Relaxed structures: Fm-3m Rh2P(100) on P4mm BaTiO3(100)

1 cell of Rh2P(100) on 1 of BaTiO3(100), with [01-1] along [010]; the film is strained by +3.9% and +2.3% in the plane and −0.9% along its normal. The learned potential PET-MAD placed the film on the substrate, for up to three pairs of terminations. DFT then relaxed up to 6 Å on each side of the interface, with the rest of the substrate held and the rest of the film rigid, and the same atoms of each slab alone.

The interface (5 Ba, 15 O, 5 P, 10 Rh and 5 Ti atoms), relaxed in r2SCAN+rVV10:
40
Lattice="3.9762 0 0 0 4.0379 0 0 0 44.8" pbc="T T F"
O 1.981 1.968 6.525
Ba 0.01 0.02 6.571
O 3.968 1.98 8.436
Ti 2.004 2.074 8.418
O 1.986 3.969 8.428
Ba 0.004 0.014 10.476
O 1.986 1.972 10.465
O 0 1.974 12.436
Ti 1.988 2.087 12.436
O 1.988 3.953 12.436
Ba 0 0.013 14.424
O 1.988 1.974 14.424
O 0 1.974 16.412
Ti 1.988 2.087 16.412
O 1.988 3.953 16.412
Ba 0 0.013 18.4
O 1.988 1.974 18.4
O 0.027 1.973 20.384
Ti 1.947 2.091 20.384
O 1.998 3.947 20.382
O 1.994 1.986 22.371
Ba 3.97 4.032 22.383
O 0.001 2 24.287
Ti 1.988 1.999 24.338
O 1.987 4.017 24.283
Rh 3.974 2.001 26.38
Rh 1.985 4.02 26.365
P 3.971 4.021 27.651
Rh 3.969 2.003 29.02
Rh 1.982 4.022 29.019
P 1.98 2.002 30.388
Rh 3.968 2 31.738
Rh 1.979 4.021 31.734
P 3.968 4.02 33.098
Rh 3.965 1.999 34.447
Rh 1.978 4.018 34.449
P 1.977 2.002 35.771
Rh 3.966 2.004 37.172
Rh 1.977 4.023 37.159
P 3.965 4.023 38.299

The strained slab of Fm-3m Rh2P(100) alone (5 P and 10 Rh atoms), relaxed in r2SCAN+rVV10:
15
Lattice="3.9762 0 0 0 4.0379 0 0 0 25.6" pbc="T T F"
Rh 1.983 4.022 6.845
Rh 3.972 2.002 6.862
P 3.97 4.02 8.097
Rh 3.969 1.999 9.48
Rh 1.981 4.018 9.477
P 1.98 1.999 10.841
Rh 3.968 1.998 12.178
Rh 1.979 4.018 12.173
P 3.967 4.017 13.537
Rh 3.964 1.997 14.887
Rh 1.977 4.015 14.888
P 1.976 2 16.211
Rh 3.965 2.002 17.612
Rh 1.977 4.021 17.599
P 3.965 4.021 18.738
